Relaxed structures: I4/mmm Cs2HgO2(001) on F-43m InAs(110)

4 cells of Cs2HgO2(001) on 3 of InAs(110), with [1-10] along [001]; the film is strained by +4.8% and −1.2% in the plane and −0.9% along its normal. The learned potential PET-MAD placed the film on the substrate, for up to three pairs of terminations. DFT then relaxed up to 6 Å on each side of the interface, with the rest of the substrate held and the rest of the film rigid, and the same atoms of each slab alone.

The interface (33 As, 24 Cs, 12 Hg, 33 In and 24 O atoms), relaxed in r2SCAN+rVV10:
126
Lattice="0 6.0877 0 -12.914 0 0 0 0 60.48" pbc="T T F"
As -10.756 1.722 7.842
As -6.452 1.722 7.842
As -2.147 1.722 7.842
In -12.911 0.433 8.574
In -8.607 0.433 8.574
In -4.302 0.433 8.574
In -10.752 3.034 10.153
In -6.447 3.034 10.153
In -2.143 3.034 10.153
As -12.905 4.554 10.275
As -8.6 4.554 10.275
As -4.296 4.554 10.275
In -12.911 0.021 12.428
In -8.606 0.021 12.428
In -4.301 0.021 12.428
As -10.758 1.553 12.368
As -6.453 1.553 12.368
As -2.148 1.553 12.368
In -10.762 3.044 14.545
In -6.457 3.044 14.545
In -2.152 3.044 14.545
As -8.609 4.566 14.545
As -4.305 4.566 14.545
As 0 4.566 14.545
In -8.609 0 16.697
In -4.305 0 16.697
In 0 0 16.697
As -10.762 1.522 16.697
As -6.457 1.522 16.697
As -2.152 1.522 16.697
In -10.762 3.044 18.849
In -6.457 3.044 18.849
In -2.152 3.044 18.849
As -8.609 4.566 18.849
As -4.305 4.566 18.849
As 0 4.566 18.849
In -8.609 0 21.002
In -4.305 0 21.002
In 0 0 21.002
As -10.762 1.522 21.002
As -6.457 1.522 21.002
As -2.152 1.522 21.002
In -10.762 3.044 23.154
In -6.457 3.044 23.154
In -2.152 3.044 23.154
As -8.609 4.566 23.154
As -4.305 4.566 23.154
As 0 4.566 23.154
In -8.61 0.016 25.283
In -4.304 0.022 25.273
In -0.003 0.021 25.275
As -10.761 1.551 25.337
As -6.46 1.551 25.337
As -2.153 1.555 25.339
As -4.307 4.551 27.425
As -0.001 4.554 27.431
In -10.758 3.03 27.55
As -8.611 4.567 27.454
In -6.465 3.029 27.552
In -2.153 3.021 27.564
In -12.912 0.435 29.129
In -4.312 0.432 29.118
In -8.612 0.44 29.178
As -10.768 1.74 29.873
As -6.454 1.735 29.874
As -2.158 1.698 29.873
Cs -8.511 3.41 33.125
Cs -11.737 0.426 33.323
Cs -5.263 0.434 33.303
Cs -2.049 3.465 33.259
O -8.474 0.393 33.703
O -2.02 0.426 33.75
O -11.684 3.464 33.765
O -5.242 3.468 33.76
Hg -8.498 0.395 35.665
Hg -2.043 0.416 35.709
Hg -11.717 3.461 35.721
Hg -5.274 3.464 35.717
O -8.52 0.406 37.634
O -2.063 0.409 37.676
O -11.75 3.456 37.688
O -5.296 3.457 37.683
Cs -11.733 0.411 38.04
Cs -5.276 0.411 38.04
Cs -8.504 3.455 38.04
Cs -2.047 3.455 38.04
Cs -8.504 0.411 40.524
Cs -2.048 0.411 40.524
Cs -11.733 3.455 40.524
Cs -5.276 3.455 40.524
O -11.733 0.411 40.913
O -5.276 0.411 40.913
O -8.505 3.455 40.913
O -2.048 3.455 40.913
Hg -11.734 0.41 42.896
Hg -5.277 0.41 42.896
Hg -8.505 3.454 42.896
Hg -2.048 3.454 42.896
O -11.734 0.41 44.878
O -5.277 0.41 44.878
O -8.506 3.454 44.878
O -2.049 3.454 44.878
Cs -8.504 0.411 45.268
Cs -2.047 0.411 45.268
Cs -11.733 3.455 45.268
Cs -5.276 3.455 45.268
Cs -11.733 0.411 47.752
Cs -5.276 0.411 47.752
Cs -8.504 3.455 47.752
Cs -2.048 3.455 47.752
O -8.505 0.411 48.141
O -2.048 0.411 48.141
O -11.733 3.455 48.141
O -5.276 3.455 48.141
Hg -8.503 0.413 50.108
Hg -2.046 0.413 50.108
Hg -11.731 3.457 50.108
Hg -5.274 3.457 50.108
O -8.498 0.416 52.071
O -2.042 0.416 52.071
O -11.727 3.459 52.071
O -5.27 3.459 52.071
Cs -11.73 0.414 52.588
Cs -5.273 0.414 52.588
Cs -8.502 3.458 52.588
Cs -2.045 3.458 52.588

The strained slab of I4/mmm Cs2HgO2(001) alone (24 Cs, 12 Hg and 24 O atoms), relaxed in r2SCAN+rVV10:
60
Lattice="0 6.0877 0 -12.914 0 0 0 0 33.6" pbc="T T F"
Cs -11.726 0.413 7.186
Cs -5.266 0.414 7.186
Cs -8.503 3.459 7.187
Cs -2.039 3.458 7.186
O -8.476 0.416 7.63
O -2.014 0.416 7.63
O -11.697 3.46 7.63
O -5.237 3.459 7.629
Hg -8.493 0.413 9.595
Hg -2.034 0.413 9.594
Hg -11.72 3.456 9.594
Hg -5.261 3.456 9.594
O -8.508 0.41 11.561
O -2.051 0.41 11.56
O -11.74 3.453 11.56
O -5.282 3.453 11.56
Cs -11.72 0.41 11.956
Cs -5.263 0.41 11.956
Cs -8.492 3.454 11.956
Cs -2.035 3.454 11.956
Cs -8.492 0.41 14.44
Cs -2.035 0.41 14.44
Cs -11.721 3.454 14.44
Cs -5.264 3.454 14.44
O -11.721 0.409 14.83
O -5.264 0.409 14.83
O -8.492 3.453 14.83
O -2.035 3.453 14.83
Hg -11.722 0.409 16.812
Hg -5.265 0.409 16.812
Hg -8.493 3.453 16.812
Hg -2.036 3.453 16.812
O -11.722 0.409 18.795
O -5.265 0.409 18.795
O -8.493 3.452 18.795
O -2.037 3.452 18.795
Cs -8.492 0.41 19.184
Cs -2.035 0.41 19.184
Cs -11.72 3.454 19.184
Cs -5.263 3.454 19.184
Cs -11.721 0.41 21.668
Cs -5.264 0.41 21.668
Cs -8.492 3.454 21.668
Cs -2.035 3.454 21.668
O -8.492 0.409 22.058
O -2.035 0.409 22.058
O -11.721 3.453 22.058
O -5.264 3.453 22.058
Hg -8.491 0.412 24.024
Hg -2.034 0.412 24.024
Hg -11.719 3.456 24.024
Hg -5.262 3.456 24.024
O -8.486 0.414 25.988
O -2.029 0.414 25.988
O -11.715 3.458 25.988
O -5.258 3.458 25.988
Cs -11.718 0.413 26.504
Cs -5.261 0.413 26.504
Cs -8.49 3.457 26.504
Cs -2.033 3.457 26.504
